Relaxed structures: Pmn21 Ag3PS4(010) on R-3m NaErS2(0001)

1 cell of Ag3PS4(010) on 4 of NaErS2(0001), with [001] along [1-100]; the film is strained by +4.5% and +3.6% in the plane and −4.8% along its normal. The learned potential PET-MAD placed the film on the substrate, for up to three pairs of terminations. DFT then relaxed up to 6 Å on each side of the interface, with the rest of the substrate held and the rest of the film rigid, and the same atoms of each slab alone.

The interface (24 Ag, 12 Er, 12 Na, 8 P and 56 S atoms), relaxed in r2SCAN+rVV10:
112
Lattice="-5.871 -3.3896 0 3.914 -6.7792 0 0 0 60.48" pbc="T T F"
Na -0.027 -6.795 7.926
Na -1.984 -3.405 7.926
S -1.954 -7.906 9.345
S -3.911 -4.516 9.345
S -0.008 -4.524 9.29
S -1.965 -1.135 9.29
Er 1.973 -5.642 10.824
Er 0.016 -2.252 10.824
Er -1.978 -5.661 10.878
Er -3.935 -2.272 10.878
S 0.018 -6.767 12.378
S -1.939 -3.377 12.378
S 1.937 -3.4 12.382
S -0.02 -0.011 12.382
Na -1.957 -7.909 14.161
Na -3.914 -4.519 14.161
Na 0 -4.519 14.161
Na -1.957 -1.13 14.161
S -1.957 -5.649 15.937
S 1.957 -5.649 15.937
S -3.914 -2.26 15.937
S 0 -2.26 15.937
Er 0 -6.779 17.434
Er -1.957 -3.39 17.434
Er 1.957 -3.39 17.434
Er 0 0 17.434
S -1.957 -7.909 18.931
S -3.914 -4.519 18.931
S 0 -4.519 18.931
S -1.957 -1.13 18.931
Na -1.957 -5.649 20.707
Na 1.957 -5.649 20.707
Na -3.914 -2.26 20.707
Na 0 -2.26 20.707
S -3.908 -6.77 22.508
S -0.015 -6.777 22.482
S -5.846 -3.379 22.514
S -1.965 -3.396 22.488
Er -1.972 -7.894 24.028
Er 1.973 -7.888 23.955
Er -3.902 -4.536 24.032
Er -0.013 -4.525 23.978
S 0.045 -9.009 25.458
S -1.928 -5.652 25.514
S 1.905 -5.644 25.478
S -0.02 -2.279 25.508
Ag 3.868 -6.786 26.698
Na -1.989 -3.394 27.103
Na 0.044 -6.823 27.27
S -1.855 -8.497 28.744
S -3.921 -4.552 28.745
Ag -0.132 -2.345 29.403
S -2.538 -1.531 29.437
P -4.241 -2.716 29.658
Ag -2.079 -6.093 29.989
S 0.136 -4.794 29.98
S -4.811 -3.089 31.6
Ag -1.222 -0.926 31.679
P 0.709 -4.408 31.923
S -3.397 -6.764 32.08
Ag -1.044 -7.606 32.669
Ag -2.923 -4.313 32.696
S 0.978 -6.22 32.908
S -0.726 -3.256 32.912
S -1.701 -8.339 35.066
S -3.91 -4.522 35.071
Ag 1.869 -5.903 35.311
Ag -0.048 -2.652 35.326
P -4.162 -2.695 36.019
S -2.395 -1.651 35.951
Ag -2.277 -6.146 36.334
S 0.003 -4.815 36.605
S -4.89 -3.119 37.899
Ag -1.298 -1.053 38.177
P 0.726 -4.392 38.487
S -3.378 -6.739 38.558
Ag -1.033 -7.732 39.173
Ag -3.027 -4.21 39.19
S 0.978 -6.22 39.436
S -0.726 -3.256 39.44
S -1.701 -8.339 41.594
S -3.91 -4.522 41.6
Ag 1.869 -5.903 41.84
Ag -0.048 -2.652 41.855
P -4.162 -2.695 42.547
S -2.395 -1.651 42.48
Ag -2.277 -6.146 42.862
S 0.003 -4.815 43.134
S -4.89 -3.119 44.428
Ag -1.298 -1.053 44.705
P 0.726 -4.392 45.016
S -3.378 -6.739 45.087
Ag -1.033 -7.732 45.702
Ag -3.027 -4.21 45.719
S 0.978 -6.22 45.965
S -0.726 -3.256 45.969
S -1.701 -8.339 48.123
S -3.91 -4.522 48.128
Ag 1.902 -5.947 48.382
Ag -0.039 -2.6 48.393
S -2.39 -1.67 48.983
P -4.163 -2.694 49.072
Ag -2.156 -6.061 49.433
S 0.091 -4.763 49.646
S -4.845 -3.083 50.989
Ag -1.26 -1.013 51.214
P 0.739 -4.381 51.595
S -3.344 -6.742 51.685
Ag -0.879 -7.48 51.759
Ag -2.759 -4.245 51.753
S -0.676 -3.235 52.549
S 1.028 -6.176 52.559

The strained slab of Pmn21 Ag3PS4(010) alone (24 Ag, 8 P and 32 S atoms), relaxed in r2SCAN+rVV10:
64
Lattice="-5.871 -3.3896 0 3.914 -6.7792 0 0 0 38.4" pbc="T T F"
S -1.642 -8.335 7.174
S -3.852 -4.504 7.187
Ag 2.148 -5.944 7.97
Ag 0.09 -2.394 7.966
P -4.155 -2.709 8.148
S -2.363 -1.664 8.052
Ag -2.211 -6.122 8.492
S 0.045 -4.795 8.723
S -4.816 -3.083 10.092
Ag -1.193 -0.99 10.3
P 0.724 -4.403 10.64
S -3.376 -6.763 10.723
Ag -1.019 -7.684 11.327
Ag -2.99 -4.256 11.344
S 0.982 -6.228 11.591
S -0.722 -3.264 11.595
S -1.697 -8.347 13.749
S -3.906 -4.53 13.755
Ag 1.873 -5.911 13.994
Ag -0.044 -2.66 14.009
S -2.391 -1.659 14.634
P -4.158 -2.703 14.702
Ag -2.273 -6.154 15.017
S 0.007 -4.823 15.288
S -4.886 -3.127 16.583
Ag -1.293 -1.061 16.86
S -3.374 -6.747 17.242
P 0.73 -4.4 17.171
Ag -1.028 -7.74 17.857
Ag -3.023 -4.218 17.874
S 0.982 -6.228 18.12
S -0.722 -3.264 18.123
S -1.697 -8.347 20.277
S -3.906 -4.53 20.283
Ag 1.873 -5.911 20.523
Ag -0.044 -2.66 20.538
P -4.158 -2.703 21.231
S -2.391 -1.659 21.163
Ag -2.273 -6.154 21.546
S 0.007 -4.823 21.817
S -4.886 -3.127 23.111
Ag -1.293 -1.061 23.389
P 0.73 -4.4 23.699
S -3.374 -6.747 23.77
Ag -1.028 -7.74 24.385
Ag -3.023 -4.218 24.402
S 0.982 -6.228 24.648
S -0.722 -3.264 24.652
S -1.697 -8.347 26.806
S -3.906 -4.53 26.812
Ag 1.906 -5.955 27.066
Ag -0.035 -2.608 27.076
S -2.385 -1.678 27.666
P -4.158 -2.702 27.756
Ag -2.152 -6.069 28.116
S 0.095 -4.771 28.33
S -4.84 -3.09 29.672
Ag -1.256 -1.021 29.898
P 0.743 -4.389 30.279
Ag -0.875 -7.488 30.442
S -3.339 -6.75 30.368
Ag -2.754 -4.253 30.436
S 1.032 -6.184 31.242
S -0.672 -3.243 31.232
